Relaxed structures from a DFT study of GaMe3 adsorbed on bare rutile SnO2(110)

They can include metastable forms and reference structures, such as a clean host or a free molecule. Learned potentials proposed many of the starting structures, and made any amorphous part.

A slab (C3GaH9O96Sn48), relaxed in r2SCAN+rVV10 with the first 72 atoms held:
157
Lattice="11.7086 0 0 4.0184 10.9974 0 0 0 34" pbc="T T F"
O 7.163 0.916 5
O 9.784 2.749 5
O 12.405 4.582 5
O 3.318 6.415 5
O 5.939 8.248 5
O 8.56 10.081 5
Sn 5.852 0 6.164
Sn 8.473 1.833 6.164
Sn 11.095 3.666 6.164
Sn 13.716 5.498 6.164
Sn 4.628 7.331 6.164
Sn 7.25 9.164 6.164
O 9.682 0.104 6.285
O 4.644 1.728 6.286
O 12.303 1.937 6.285
O 7.265 3.561 6.286
O 3.216 3.77 6.285
O 9.886 5.394 6.286
O 5.837 5.603 6.285
O 12.507 7.226 6.286
O 8.458 7.436 6.285
O 3.42 9.059 6.286
O 11.079 9.269 6.285
O 6.041 10.892 6.286
Sn 11.706 0 6.57
Sn 2.619 1.833 6.57
Sn 5.24 3.666 6.57
Sn 7.861 5.498 6.57
Sn 10.482 7.331 6.57
Sn 13.104 9.164 6.57
O 7.163 0.916 7.616
O 9.784 2.749 7.616
O 12.405 4.582 7.616
O 3.318 6.415 7.616
O 5.939 8.248 7.616
O 8.56 10.08 7.616
O 11.706 0 8.556
O 2.619 1.833 8.556
O 5.24 3.666 8.556
O 7.861 5.499 8.556
O 10.482 7.332 8.556
O 13.103 9.165 8.556
Sn 7.163 0.916 9.634
Sn 9.784 2.749 9.634
Sn 12.405 4.582 9.634
Sn 3.317 6.415 9.634
Sn 5.939 8.248 9.634
Sn 8.56 10.081 9.634
O 9.226 0.756 9.745
O 5.099 1.077 9.744
O 11.848 2.589 9.745
O 7.72 2.91 9.744
O 2.76 4.421 9.745
O 10.341 4.743 9.744
O 5.381 6.254 9.745
O 12.962 6.576 9.744
O 8.002 8.087 9.745
O 3.875 8.409 9.744
O 10.623 9.92 9.745
O 6.496 10.242 9.744
Sn 1.308 0.916 9.898
Sn 3.929 2.749 9.898
Sn 6.551 4.582 9.898
Sn 9.172 6.415 9.898
Sn 11.793 8.248 9.898
Sn 14.414 10.081 9.898
O 11.706 0 11.166
O 2.619 1.833 11.166
O 5.24 3.666 11.166
O 7.861 5.498 11.166
O 10.482 7.331 11.166
O 13.104 9.164 11.166
O 9.747 2.736 11.726
O 12.4 4.593 11.71
O 3.31 6.423 11.718
O 5.941 8.242 11.709
O 8.595 10.097 11.723
O 7.168 0.91 11.761
Sn 7.258 9.171 12.948
Sn 11.084 3.658 12.95
Sn 13.713 5.498 12.982
Sn 4.628 7.334 12.983
Sn 5.875 0.021 13.072
Sn 8.45 1.816 13.081
O 12.263 1.994 13.121
O 3.17 3.83 13.129
O 9.924 5.344 13.146
O 5.793 5.664 13.124
O 8.424 7.489 13.143
O 3.464 9.004 13.127
O 6.082 10.838 13.127
Sn 0.004 0.002 13.249
O 9.652 0.157 13.156
O 4.676 1.681 13.163
Sn 2.614 1.835 13.247
O 7.294 3.51 13.159
Sn 7.855 5.496 13.228
O 12.541 7.17 13.152
Sn 10.481 7.329 13.235
Sn 13.11 9.17 13.23
O 11.044 9.311 13.182
Sn 5.234 3.669 13.254
O 9.816 2.778 14.312
O 12.401 4.581 14.313
O 3.313 6.418 14.33
O 5.941 8.25 14.314
O 8.533 10.053 14.297
O 7.167 0.905 14.473
O 7.83 5.528 15.242
O 13.153 9.139 15.241
O 2.566 1.869 15.264
O 5.199 3.726 15.268
O 10.497 7.283 15.287
O 4.059 10.978 15.267
Sn 9.799 2.766 16.288
Sn 12.421 4.576 16.291
Sn 3.316 6.42 16.31
Sn 5.926 8.244 16.296
Sn 8.531 10.08 16.266
O 9.273 0.84 16.501
O 5.047 0.999 16.451
O 7.817 2.945 16.495
Sn 7.155 0.93 16.625
O 11.815 2.663 16.622
O 2.726 4.493 16.631
O 10.401 4.727 16.612
O 5.34 6.311 16.629
Sn 9.134 6.393 16.62
O 12.981 6.53 16.612
O 7.962 8.124 16.561
Sn 11.816 8.281 16.59
O 3.898 8.354 16.609
O 10.511 9.873 16.554
O 6.519 10.165 16.619
Sn 1.31 0.919 16.725
Sn 3.934 2.728 16.694
Sn 6.557 4.569 16.71
Sn 14.42 10.119 16.703
O 13.057 9.19 17.845
O 2.617 1.842 17.89
O 5.277 3.604 17.874
O 7.866 5.545 17.878
O 10.475 7.339 17.899
O 4.032 10.984 17.901
C 7.137 0.876 18.774
H 7.813 0.079 19.082
H 6.116 0.692 19.105
H 7.463 1.841 19.159
H 8.011 9.453 19.274
H 7.643 7.715 19.369
Ga 10.121 8.04 19.592
C 8.251 8.518 19.791
H 12.535 8.462 20.064
C 11.729 8.029 20.657
H 7.996 8.659 20.841
H 11.991 6.996 20.896
H 11.606 8.584 21.586

A slab (C3GaH9O96Sn48), relaxed in r2SCAN+rVV10 with the first 72 atoms held:
157
Lattice="11.7086 0 0 4.0184 10.9974 0 0 0 34" pbc="T T F"
O 7.163 0.916 5
O 9.784 2.749 5
O 12.405 4.582 5
O 3.318 6.415 5
O 5.939 8.248 5
O 8.56 10.081 5
Sn 5.852 0 6.164
Sn 8.473 1.833 6.164
Sn 11.095 3.666 6.164
Sn 13.716 5.498 6.164
Sn 4.628 7.331 6.164
Sn 7.25 9.164 6.164
O 9.682 0.104 6.285
O 4.644 1.728 6.286
O 12.303 1.937 6.285
O 7.265 3.561 6.286
O 3.216 3.77 6.285
O 9.886 5.394 6.286
O 5.837 5.603 6.285
O 12.507 7.226 6.286
O 8.458 7.436 6.285
O 3.42 9.059 6.286
O 11.079 9.269 6.285
O 6.041 10.892 6.286
Sn 11.706 0 6.57
Sn 2.619 1.833 6.57
Sn 5.24 3.666 6.57
Sn 7.861 5.498 6.57
Sn 10.482 7.331 6.57
Sn 13.104 9.164 6.57
O 7.163 0.916 7.616
O 9.784 2.749 7.616
O 12.405 4.582 7.616
O 3.318 6.415 7.616
O 5.939 8.248 7.616
O 8.56 10.08 7.616
O 11.706 0 8.556
O 2.619 1.833 8.556
O 5.24 3.666 8.556
O 7.861 5.499 8.556
O 10.482 7.332 8.556
O 13.103 9.165 8.556
Sn 7.163 0.916 9.634
Sn 9.784 2.749 9.634
Sn 12.405 4.582 9.634
Sn 3.317 6.415 9.634
Sn 5.939 8.248 9.634
Sn 8.56 10.081 9.634
O 9.226 0.756 9.745
O 5.099 1.077 9.744
O 11.848 2.589 9.745
O 7.72 2.91 9.744
O 2.76 4.421 9.745
O 10.341 4.743 9.744
O 5.381 6.254 9.745
O 12.962 6.576 9.744
O 8.002 8.087 9.745
O 3.875 8.409 9.744
O 10.623 9.92 9.745
O 6.496 10.242 9.744
Sn 1.308 0.916 9.898
Sn 3.929 2.749 9.898
Sn 6.551 4.582 9.898
Sn 9.172 6.415 9.898
Sn 11.793 8.248 9.898
Sn 14.414 10.081 9.898
O 11.706 0 11.166
O 2.619 1.833 11.166
O 5.24 3.666 11.166
O 7.861 5.498 11.166
O 10.482 7.331 11.166
O 13.104 9.164 11.166
O 7.158 0.926 11.71
O 9.777 2.757 11.718
O 12.407 4.576 11.709
O 3.353 6.431 11.723
O 8.523 10.067 11.726
O 5.944 8.242 11.761
Sn 2.015 5.505 12.948
Sn 8.471 1.832 12.982
Sn 11.095 3.668 12.983
Sn 9.86 10.989 12.95
O 9.637 0.164 13.128
O 4.682 1.678 13.146
O 12.26 1.998 13.124
O 3.182 3.823 13.143
O 9.93 5.338 13.127
O 12.548 7.172 13.127
Sn 4.651 7.352 13.072
Sn 7.226 9.148 13.081
O 11.039 9.325 13.12
Sn 2.613 1.83 13.228
O 7.299 3.504 13.152
Sn 5.238 3.663 13.235
Sn 7.868 5.504 13.23
O 5.801 5.646 13.182
Sn 10.489 7.334 13.249
O 8.428 7.488 13.156
O 3.452 9.013 13.163
Sn 13.099 9.166 13.247
O 6.071 10.841 13.159
Sn 11.701 0.003 13.254
O 7.159 0.915 14.313
O 9.78 2.751 14.33
O 12.407 4.584 14.315
O 3.291 6.386 14.297
O 8.593 10.11 14.312
O 5.943 8.237 14.473
O 2.587 1.863 15.242
O 7.911 5.473 15.241
O 11.665 0.06 15.269
O 5.254 3.617 15.287
O 10.526 7.312 15.267
O 13.051 9.201 15.264
Sn 7.179 0.91 16.29
Sn 9.782 2.753 16.31
Sn 12.392 4.577 16.296
Sn 3.289 6.414 16.266
Sn 8.576 10.097 16.288
O 8.05 8.171 16.501
O 3.824 8.33 16.451
O 6.593 10.276 16.494
O 9.192 0.826 16.631
O 5.159 1.06 16.611
O 11.807 2.644 16.629
Sn 3.892 2.727 16.62
O 7.739 2.864 16.611
O 2.72 4.458 16.564
Sn 6.574 4.615 16.59
O 10.365 4.688 16.609
O 5.27 6.207 16.553
O 12.985 6.499 16.619
Sn 5.931 8.262 16.625
O 10.592 9.995 16.622
Sn 1.315 0.902 16.71
Sn 9.178 6.453 16.704
Sn 11.794 8.251 16.725
Sn 14.418 10.059 16.695
O 7.815 5.524 17.845
O 2.624 1.878 17.879
O 5.235 3.67 17.898
O 10.498 7.317 17.901
O 13.102 9.174 17.89
O 4.054 10.935 17.874
C 5.914 8.21 18.774
H 6.585 7.409 19.082
H 4.891 8.032 19.105
H 6.246 9.172 19.157
H 2.801 5.786 19.294
H 2.414 4.052 19.381
Ga 4.895 4.352 19.602
C 3.03 4.847 19.807
H 7.311 4.76 20.068
C 6.509 4.311 20.656
H 6.773 3.271 20.863
H 2.776 4.985 20.858
H 6.394 4.84 21.6

A slab (C3GaH9O96Sn48), relaxed in r2SCAN+rVV10 with the first 72 atoms held:
157
Lattice="11.7086 0 0 4.0184 10.9974 0 0 0 34" pbc="T T F"
O 7.163 0.916 5
O 9.784 2.749 5
O 12.405 4.582 5
O 3.318 6.415 5
O 5.939 8.248 5
O 8.56 10.081 5
Sn 5.852 0 6.164
Sn 8.473 1.833 6.164
Sn 11.095 3.666 6.164
Sn 13.716 5.498 6.164
Sn 4.628 7.331 6.164
Sn 7.25 9.164 6.164
O 9.682 0.104 6.285
O 4.644 1.728 6.286
O 12.303 1.937 6.285
O 7.265 3.561 6.286
O 3.216 3.77 6.285
O 9.886 5.394 6.286
O 5.837 5.603 6.285
O 12.507 7.226 6.286
O 8.458 7.436 6.285
O 3.42 9.059 6.286
O 11.079 9.269 6.285
O 6.041 10.892 6.286
Sn 11.706 0 6.57
Sn 2.619 1.833 6.57
Sn 5.24 3.666 6.57
Sn 7.861 5.498 6.57
Sn 10.482 7.331 6.57
Sn 13.104 9.164 6.57
O 7.163 0.916 7.616
O 9.784 2.749 7.616
O 12.405 4.582 7.616
O 3.318 6.415 7.616
O 5.939 8.248 7.616
O 8.56 10.08 7.616
O 11.706 0 8.556
O 2.619 1.833 8.556
O 5.24 3.666 8.556
O 7.861 5.499 8.556
O 10.482 7.332 8.556
O 13.103 9.165 8.556
Sn 7.163 0.916 9.634
Sn 9.784 2.749 9.634
Sn 12.405 4.582 9.634
Sn 3.317 6.415 9.634
Sn 5.939 8.248 9.634
Sn 8.56 10.081 9.634
O 9.226 0.756 9.745
O 5.099 1.077 9.744
O 11.848 2.589 9.745
O 7.72 2.91 9.744
O 2.76 4.421 9.745
O 10.341 4.743 9.744
O 5.381 6.254 9.745
O 12.962 6.576 9.744
O 8.002 8.087 9.745
O 3.875 8.409 9.744
O 10.623 9.92 9.745
O 6.496 10.242 9.744
Sn 1.308 0.916 9.898
Sn 3.929 2.749 9.898
Sn 6.551 4.582 9.898
Sn 9.172 6.415 9.898
Sn 11.793 8.248 9.898
Sn 14.414 10.081 9.898
O 11.706 0 11.166
O 2.619 1.833 11.166
O 5.24 3.666 11.166
O 7.861 5.498 11.166
O 10.482 7.331 11.166
O 13.104 9.164 11.166
O 9.748 2.734 11.723
O 12.402 4.589 11.709
O 3.324 6.408 11.718
O 5.943 8.238 11.71
O 8.596 10.095 11.726
O 7.157 0.922 11.761
Sn 11.085 3.66 12.948
Sn 13.715 5.497 12.983
Sn 4.63 7.333 12.982
Sn 7.259 9.173 12.95
Sn 5.875 0.017 13.081
Sn 8.45 1.812 13.072
O 12.261 1.992 13.127
O 3.171 3.826 13.127
O 9.919 5.341 13.143
O 12.55 7.167 13.124
O 8.419 7.486 13.146
O 3.464 9 13.129
O 6.081 10.837 13.121
O 9.649 0.152 13.163
O 4.673 1.676 13.156
Sn 2.612 1.831 13.249
O 7.299 3.519 13.182
Sn 5.233 3.661 13.23
Sn 7.863 5.502 13.235
O 5.802 5.661 13.152
Sn 10.488 7.335 13.228
O 11.049 9.321 13.159
Sn 4.02 10.996 13.247
Sn 13.109 9.162 13.254
O 9.81 2.778 14.297
O 12.402 4.58 14.315
O 3.322 6.413 14.33
O 5.943 8.249 14.313
O 8.527 10.052 14.312
O 7.158 0.927 14.473
O 5.189 3.692 15.241
O 10.514 7.302 15.242
O 2.575 1.853 15.267
O 7.846 5.548 15.287
O 13.144 9.104 15.269
O 4.068 10.961 15.264
Sn 9.812 2.75 16.266
Sn 12.418 4.587 16.296
Sn 3.319 6.411 16.31
Sn 5.922 8.254 16.29
Sn 8.544 10.065 16.288
O 9.277 0.835 16.451
O 5.051 0.993 16.5
O 10.526 9.885 16.494
Sn 7.17 0.903 16.625
O 11.824 2.666 16.619
O 7.831 2.958 16.553
O 2.737 4.476 16.61
Sn 6.528 4.55 16.59
O 10.381 4.707 16.563
O 5.362 6.3 16.611
Sn 9.21 6.437 16.62
O 13.003 6.52 16.629
O 7.942 8.104 16.612
O 3.909 8.338 16.631
O 6.528 10.167 16.621
Sn 1.307 0.914 16.725
Sn 3.923 2.711 16.704
Sn 11.786 8.262 16.71
Sn 14.409 10.103 16.695
O 5.287 3.64 17.845
O 2.603 1.847 17.901
O 7.867 5.493 17.898
O 10.477 7.286 17.879
O 13.066 9.227 17.874
O 4.018 10.988 17.89
C 7.186 0.954 18.774
H 8.208 1.135 19.106
H 6.511 1.751 19.083
H 10.877 10.986 19.156
H 10.306 3.377 19.287
H 10.691 5.111 19.383
Ga 8.21 4.809 19.6
C 10.075 4.314 19.804
H 5.793 4.41 20.069
C 6.599 4.851 20.658
H 10.328 4.171 20.855
H 6.341 5.891 20.874
H 6.713 4.315 21.599

A slab (C3GaH9O96Sn48), relaxed in r2SCAN+rVV10 with the first 72 atoms held:
157
Lattice="11.7086 0 0 4.0184 10.9974 0 0 0 34" pbc="T T F"
O 7.163 0.916 5
O 9.784 2.749 5
O 12.405 4.582 5
O 3.318 6.415 5
O 5.939 8.248 5
O 8.56 10.081 5
Sn 5.852 0 6.164
Sn 8.473 1.833 6.164
Sn 11.095 3.666 6.164
Sn 13.716 5.498 6.164
Sn 4.628 7.331 6.164
Sn 7.25 9.164 6.164
O 9.682 0.104 6.285
O 4.644 1.728 6.286
O 12.303 1.937 6.285
O 7.265 3.561 6.286
O 3.216 3.77 6.285
O 9.886 5.394 6.286
O 5.837 5.603 6.285
O 12.507 7.226 6.286
O 8.458 7.436 6.285
O 3.42 9.059 6.286
O 11.079 9.269 6.285
O 6.041 10.892 6.286
Sn 11.706 0 6.57
Sn 2.619 1.833 6.57
Sn 5.24 3.666 6.57
Sn 7.861 5.498 6.57
Sn 10.482 7.331 6.57
Sn 13.104 9.164 6.57
O 7.163 0.916 7.616
O 9.784 2.749 7.616
O 12.405 4.582 7.616
O 3.318 6.415 7.616
O 5.939 8.248 7.616
O 8.56 10.08 7.616
O 11.706 0 8.556
O 2.619 1.833 8.556
O 5.24 3.666 8.556
O 7.861 5.499 8.556
O 10.482 7.332 8.556
O 13.103 9.165 8.556
Sn 7.163 0.916 9.634
Sn 9.784 2.749 9.634
Sn 12.405 4.582 9.634
Sn 3.317 6.415 9.634
Sn 5.939 8.248 9.634
Sn 8.56 10.081 9.634
O 9.226 0.756 9.745
O 5.099 1.077 9.744
O 11.848 2.589 9.745
O 7.72 2.91 9.744
O 2.76 4.421 9.745
O 10.341 4.743 9.744
O 5.381 6.254 9.745
O 12.962 6.576 9.744
O 8.002 8.087 9.745
O 3.875 8.409 9.744
O 10.623 9.92 9.745
O 6.496 10.242 9.744
Sn 1.308 0.916 9.898
Sn 3.929 2.749 9.898
Sn 6.551 4.582 9.898
Sn 9.172 6.415 9.898
Sn 11.793 8.248 9.898
Sn 14.414 10.081 9.898
O 11.706 0 11.166
O 2.619 1.833 11.166
O 5.24 3.666 11.166
O 7.861 5.498 11.166
O 10.482 7.331 11.166
O 13.104 9.164 11.166
O 7.17 0.922 11.716
O 9.792 2.756 11.73
O 12.396 4.577 11.729
O 3.309 6.41 11.716
O 5.939 8.25 11.716
O 8.558 10.08 11.715
Sn 5.853 0.001 12.972
Sn 8.48 1.838 12.997
Sn 11.094 3.666 13.03
Sn 13.708 5.494 12.997
Sn 4.626 7.331 12.972
Sn 7.249 9.165 12.983
O 9.644 0.159 13.143
O 4.683 1.672 13.134
O 7.302 3.508 13.145
O 3.177 3.824 13.143
O 5.796 5.66 13.133
O 12.544 7.173 13.145
O 8.417 7.494 13.136
O 3.459 9.003 13.134
O 11.039 9.326 13.133
O 6.081 10.835 13.137
Sn 2.621 1.832 13.246
O 12.267 1.989 13.156
Sn 5.239 3.666 13.247
O 9.921 5.343 13.158
Sn 7.859 5.5 13.246
Sn 10.482 7.334 13.246
Sn 13.103 9.165 13.247
Sn 15.724 10.995 13.246
O 7.15 0.907 14.315
O 3.33 6.424 14.315
O 5.939 8.248 14.326
O 8.559 10.08 14.326
O 9.773 2.741 14.355
O 12.416 4.589 14.354
O 2.645 1.807 15.265
O 5.238 3.668 15.265
O 7.833 5.528 15.265
O 10.465 7.368 15.265
O 13.102 9.166 15.265
O 4.032 10.964 15.265
Sn 7.148 0.907 16.293
Sn 3.331 6.425 16.293
Sn 5.942 8.252 16.306
Sn 8.555 10.079 16.306
Sn 9.771 2.741 16.367
Sn 12.417 4.591 16.365
O 11.813 2.638 16.52
O 7.725 2.841 16.547
O 10.375 4.695 16.518
O 13.025 6.547 16.548
O 9.162 0.786 16.553
O 5.125 1.016 16.615
O 2.753 4.492 16.554
O 5.354 6.317 16.617
O 7.965 8.141 16.626
O 3.923 8.363 16.615
O 10.574 9.967 16.617
O 6.533 10.189 16.624
Sn 1.301 0.926 16.684
Sn 3.928 2.758 16.709
Sn 6.551 4.574 16.708
Sn 9.178 6.407 16.682
Sn 11.8 8.245 16.709
Sn 14.406 10.085 16.709
O 11.67 0.064 17.878
O 2.572 1.888 17.878
O 5.24 3.666 17.889
O 7.91 5.442 17.878
O 10.519 7.267 17.878
O 13.104 9.164 17.889
H 10.445 2.074 18.601
H 9.346 3.611 18.591
H 12.817 3.734 18.605
H 11.752 5.292 18.596
C 9.785 2.766 19.147
C 12.389 4.588 19.154
H 8.975 2.191 19.591
H 13.205 5.149 19.604
Ga 11.067 3.702 20.325
C 10.994 3.769 22.262
H 10.253 4.518 22.552
H 10.676 2.81 22.669
H 11.954 4.05 22.691

A slab (C3GaH9O96Sn48), relaxed in r2SCAN+rVV10 with the first 72 atoms held:
157
Lattice="11.7086 0 0 4.0184 10.9974 0 0 0 34" pbc="T T F"
O 7.163 0.916 5
O 9.784 2.749 5
O 12.405 4.582 5
O 3.318 6.415 5
O 5.939 8.248 5
O 8.56 10.081 5
Sn 5.852 0 6.164
Sn 8.473 1.833 6.164
Sn 11.095 3.666 6.164
Sn 13.716 5.498 6.164
Sn 4.628 7.331 6.164
Sn 7.25 9.164 6.164
O 9.682 0.104 6.285
O 4.644 1.728 6.286
O 12.303 1.937 6.285
O 7.265 3.561 6.286
O 3.216 3.77 6.285
O 9.886 5.394 6.286
O 5.837 5.603 6.285
O 12.507 7.226 6.286
O 8.458 7.436 6.285
O 3.42 9.059 6.286
O 11.079 9.269 6.285
O 6.041 10.892 6.286
Sn 11.706 0 6.57
Sn 2.619 1.833 6.57
Sn 5.24 3.666 6.57
Sn 7.861 5.498 6.57
Sn 10.482 7.331 6.57
Sn 13.104 9.164 6.57
O 7.163 0.916 7.616
O 9.784 2.749 7.616
O 12.405 4.582 7.616
O 3.318 6.415 7.616
O 5.939 8.248 7.616
O 8.56 10.08 7.616
O 11.706 0 8.556
O 2.619 1.833 8.556
O 5.24 3.666 8.556
O 7.861 5.499 8.556
O 10.482 7.332 8.556
O 13.103 9.165 8.556
Sn 7.163 0.916 9.634
Sn 9.784 2.749 9.634
Sn 12.405 4.582 9.634
Sn 3.317 6.415 9.634
Sn 5.939 8.248 9.634
Sn 8.56 10.081 9.634
O 9.226 0.756 9.745
O 5.099 1.077 9.744
O 11.848 2.589 9.745
O 7.72 2.91 9.744
O 2.76 4.421 9.745
O 10.341 4.743 9.744
O 5.381 6.254 9.745
O 12.962 6.576 9.744
O 8.002 8.087 9.745
O 3.875 8.409 9.744
O 10.623 9.92 9.745
O 6.496 10.242 9.744
Sn 1.308 0.916 9.898
Sn 3.929 2.749 9.898
Sn 6.551 4.582 9.898
Sn 9.172 6.415 9.898
Sn 11.793 8.248 9.898
Sn 14.414 10.081 9.898
O 11.706 0 11.166
O 2.619 1.833 11.166
O 5.24 3.666 11.166
O 7.861 5.498 11.166
O 10.482 7.331 11.166
O 13.104 9.164 11.166
O 7.17 0.922 11.716
O 9.792 2.755 11.73
O 12.396 4.576 11.729
O 3.309 6.41 11.716
O 5.94 8.249 11.716
O 8.558 10.08 11.715
Sn 5.854 0.001 12.972
Sn 8.481 1.838 12.998
Sn 11.094 3.666 13.03
Sn 13.708 5.494 12.996
Sn 4.626 7.33 12.973
Sn 7.249 9.165 12.983
O 9.644 0.158 13.144
O 4.683 1.671 13.133
O 7.302 3.508 13.145
O 3.177 3.824 13.144
O 5.796 5.66 13.133
O 12.544 7.173 13.144
O 8.417 7.494 13.136
O 3.459 9.003 13.134
O 11.039 9.326 13.133
O 6.081 10.835 13.136
Sn 2.621 1.832 13.246
O 12.267 1.989 13.157
Sn 5.24 3.666 13.247
O 9.921 5.343 13.157
Sn 7.859 5.5 13.246
Sn 10.482 7.334 13.246
Sn 13.103 9.164 13.247
Sn 15.725 10.995 13.246
O 7.149 0.907 14.315
O 3.33 6.424 14.315
O 5.939 8.248 14.326
O 8.559 10.08 14.326
O 9.773 2.742 14.356
O 12.416 4.59 14.354
O 2.646 1.806 15.265
O 5.239 3.666 15.265
O 7.834 5.527 15.265
O 10.466 7.367 15.265
O 13.104 9.164 15.266
O 4.033 10.962 15.265
Sn 7.148 0.906 16.293
Sn 3.331 6.425 16.293
Sn 5.943 8.251 16.306
Sn 8.555 10.078 16.306
Sn 9.771 2.741 16.368
Sn 12.417 4.591 16.364
O 9.162 0.785 16.55
O 11.815 2.638 16.519
O 7.725 2.84 16.549
O 10.376 4.695 16.518
O 5.125 1.015 16.616
O 2.753 4.491 16.552
O 5.355 6.316 16.616
O 13.025 6.546 16.551
O 7.965 8.14 16.625
O 3.924 8.363 16.616
O 10.575 9.966 16.616
O 6.533 10.188 16.625
Sn 1.302 0.926 16.683
Sn 3.928 2.757 16.709
Sn 6.552 4.574 16.709
Sn 9.178 6.406 16.683
Sn 11.8 8.244 16.709
Sn 14.406 10.085 16.709
O 11.67 0.065 17.878
O 2.572 1.888 17.878
O 5.24 3.666 17.889
O 7.91 5.441 17.878
O 10.518 7.268 17.878
O 13.104 9.164 17.889
H 10.448 2.063 18.593
H 9.361 3.609 18.591
H 12.833 3.732 18.606
H 11.755 5.28 18.604
C 9.791 2.757 19.141
C 12.396 4.578 19.16
H 8.977 2.185 19.581
H 13.206 5.144 19.615
Ga 11.085 3.671 20.325
C 11.043 3.645 22.264
H 11.236 2.628 22.61
H 10.05 3.93 22.616
H 11.786 4.313 22.697

A slab (C3GaH9O96Sn48), relaxed in r2SCAN+rVV10 with the first 72 atoms held:
157
Lattice="11.7086 0 0 4.0184 10.9974 0 0 0 34" pbc="T T F"
O 7.163 0.916 5
O 9.784 2.749 5
O 12.405 4.582 5
O 3.318 6.415 5
O 5.939 8.248 5
O 8.56 10.081 5
Sn 5.852 0 6.164
Sn 8.473 1.833 6.164
Sn 11.095 3.666 6.164
Sn 13.716 5.498 6.164
Sn 4.628 7.331 6.164
Sn 7.25 9.164 6.164
O 9.682 0.104 6.285
O 4.644 1.728 6.286
O 12.303 1.937 6.285
O 7.265 3.561 6.286
O 3.216 3.77 6.285
O 9.886 5.394 6.286
O 5.837 5.603 6.285
O 12.507 7.226 6.286
O 8.458 7.436 6.285
O 3.42 9.059 6.286
O 11.079 9.269 6.285
O 6.041 10.892 6.286
Sn 11.706 0 6.57
Sn 2.619 1.833 6.57
Sn 5.24 3.666 6.57
Sn 7.861 5.498 6.57
Sn 10.482 7.331 6.57
Sn 13.104 9.164 6.57
O 7.163 0.916 7.616
O 9.784 2.749 7.616
O 12.405 4.582 7.616
O 3.318 6.415 7.616
O 5.939 8.248 7.616
O 8.56 10.08 7.616
O 11.706 0 8.556
O 2.619 1.833 8.556
O 5.24 3.666 8.556
O 7.861 5.499 8.556
O 10.482 7.332 8.556
O 13.103 9.165 8.556
Sn 7.163 0.916 9.634
Sn 9.784 2.749 9.634
Sn 12.405 4.582 9.634
Sn 3.317 6.415 9.634
Sn 5.939 8.248 9.634
Sn 8.56 10.081 9.634
O 9.226 0.756 9.745
O 5.099 1.077 9.744
O 11.848 2.589 9.745
O 7.72 2.91 9.744
O 2.76 4.421 9.745
O 10.341 4.743 9.744
O 5.381 6.254 9.745
O 12.962 6.576 9.744
O 8.002 8.087 9.745
O 3.875 8.409 9.744
O 10.623 9.92 9.745
O 6.496 10.242 9.744
Sn 1.308 0.916 9.898
Sn 3.929 2.749 9.898
Sn 6.551 4.582 9.898
Sn 9.172 6.415 9.898
Sn 11.793 8.248 9.898
Sn 14.414 10.081 9.898
O 11.706 0 11.166
O 2.619 1.833 11.166
O 5.24 3.666 11.166
O 7.861 5.498 11.166
O 10.482 7.331 11.166
O 13.104 9.164 11.166
O 7.171 0.923 11.73
O 9.775 2.743 11.729
O 12.397 4.577 11.716
O 3.318 6.417 11.716
O 5.937 8.248 11.715
O 8.567 10.087 11.716
Sn 5.859 0.005 12.998
Sn 8.473 1.833 13.03
Sn 11.087 3.661 12.996
Sn 13.714 5.498 12.973
Sn 4.628 7.332 12.983
Sn 7.251 9.166 12.972
O 4.681 1.675 13.145
O 12.265 1.991 13.143
O 3.175 3.827 13.133
O 9.923 5.34 13.144
O 5.796 5.662 13.136
O 12.546 7.17 13.134
O 8.418 7.493 13.133
O 3.46 9.002 13.137
O 11.042 9.323 13.144
O 6.081 10.836 13.134
Sn 0 -0.001 13.246
O 9.646 0.156 13.157
Sn 2.619 1.833 13.247
O 7.3 3.51 13.157
Sn 5.238 3.667 13.246
Sn 7.861 5.501 13.246
Sn 10.482 7.332 13.247
Sn 13.104 9.162 13.246
O 12.417 4.591 14.315
O 3.318 6.416 14.326
O 5.938 8.248 14.326
O 8.547 10.072 14.315
O 7.152 0.909 14.356
O 9.795 2.757 14.354
O 2.618 1.834 15.265
O 5.212 3.694 15.265
O 7.844 5.534 15.265
O 10.482 7.332 15.265
O 13.12 9.13 15.265
O 4.043 10.971 15.265
Sn 12.418 4.592 16.293
Sn 3.321 6.418 16.306
Sn 5.934 8.245 16.306
Sn 8.545 10.071 16.293
Sn 7.15 0.908 16.368
Sn 9.796 2.758 16.364
O 9.193 0.805 16.519
O 5.104 1.007 16.549
O 7.755 2.862 16.518
O 11.84 2.659 16.553
O 2.733 4.484 16.617
O 10.404 4.713 16.551
O 5.343 6.308 16.625
O 13.011 6.53 16.616
O 7.953 8.134 16.616
O 3.912 8.356 16.625
O 10.559 9.95 16.551
O 6.522 10.18 16.616
Sn 1.307 0.925 16.709
Sn 3.93 2.741 16.709
Sn 6.557 4.573 16.683
Sn 9.179 6.412 16.709
Sn 11.785 8.252 16.709
Sn 14.408 10.091 16.683
O 11.659 0.055 17.878
O 2.619 1.833 17.889
O 5.289 3.609 17.878
O 7.897 5.435 17.878
O 10.482 7.331 17.889
O 13.067 9.229 17.878
H 7.826 0.233 18.594
H 6.737 1.778 18.591
H 10.208 1.901 18.607
H 9.132 3.451 18.603
C 7.168 0.926 19.141
C 9.772 2.748 19.16
H 6.354 0.354 19.581
H 10.583 3.313 19.615
Ga 8.459 1.844 20.326
C 8.406 1.83 22.265
H 8.533 0.805 22.619
H 7.43 2.178 22.606
H 9.183 2.455 22.699
